Relaxed point defects in HgO (Pnma)

Each is one defect in a periodic cell, named by the atoms that it adds and removes. Nearby atoms may have rearranged, and its site needn't be the most stable one. Unless it was free, the lattice is the bulk crystal's, which may come from another functional.

One interstitial H atom (HHg32O32, charge -1), loosely relaxed in r2SCAN+rVV10:
65
Lattice="0 10.9662 0 6.6425 5.4831 -7.0377 -6.6425 5.4831 -7.0377" pbc="T T T"
Hg 0.803 12.093 -13.197
Hg 0.755 17.921 -13.16
H 0.649 13.616 -12.76
Hg -0.77 9.597 -11.397
Hg -0.792 15.021 -11.442
O -1.003 17.809 -10.915
O -0.915 12.274 -10.834
O 0.889 9.559 -10.175
O 0.875 15 -10.213
Hg 0.669 17.767 -9.71
Hg 4.025 17.792 -9.725
Hg -2.631 17.851 -9.655
Hg 0.776 12.28 -9.638
Hg 4.111 12.29 -9.599
Hg -2.546 12.394 -9.616
O 4.181 14.918 -9.22
O -2.42 9.544 -9.118
O 4.179 9.49 -9.144
O -2.373 15.098 -9.125
O 2.312 6.758 -8.503
O -4.287 6.932 -8.422
O 2.39 12.245 -8.355
O -4.191 12.537 -8.374
Hg 2.551 15.025 -7.957
Hg 2.526 9.549 -7.905
Hg -0.777 9.56 -7.877
Hg -4.102 9.67 -7.939
Hg -0.728 15.076 -7.89
Hg -4.042 15.194 -7.906
O 5.453 6.718 -7.747
O -0.857 6.845 -7.366
O -0.91 12.293 -7.356
O 5.755 12.627 -7.35
O -5.782 9.994 -6.822
O 0.89 9.565 -6.652
O 0.939 15.067 -6.671
O -5.73 15.461 -6.715
Hg 4.049 6.853 -6.286
Hg 0.819 6.862 -6.139
Hg -2.568 12.296 -6.121
Hg 0.764 12.315 -6.139
Hg 4.092 12.414 -6.148
Hg -2.409 6.773 -6.004
O -2.425 9.54 -5.611
O 4.205 9.641 -5.638
O -2.402 14.891 -5.629
O 4.241 15.106 -5.614
O 2.489 6.899 -4.918
O -4.249 12.28 -4.904
O 2.431 12.318 -4.922
O -3.839 6.619 -4.579
Hg -4.063 4.099 -4.358
Hg -0.751 4.078 -4.407
Hg 2.569 4.155 -4.408
Hg -4.104 9.482 -4.401
Hg -0.778 9.579 -4.37
Hg 2.548 9.625 -4.4
O -0.91 12.318 -3.914
O -0.806 6.791 -3.793
O 0.919 4.127 -3.185
O 0.9 9.625 -3.155
Hg 0.816 6.904 -2.569
Hg 0.704 12.373 -2.623
Hg -0.797 4.149 -0.921
Hg -0.808 9.709 -0.921
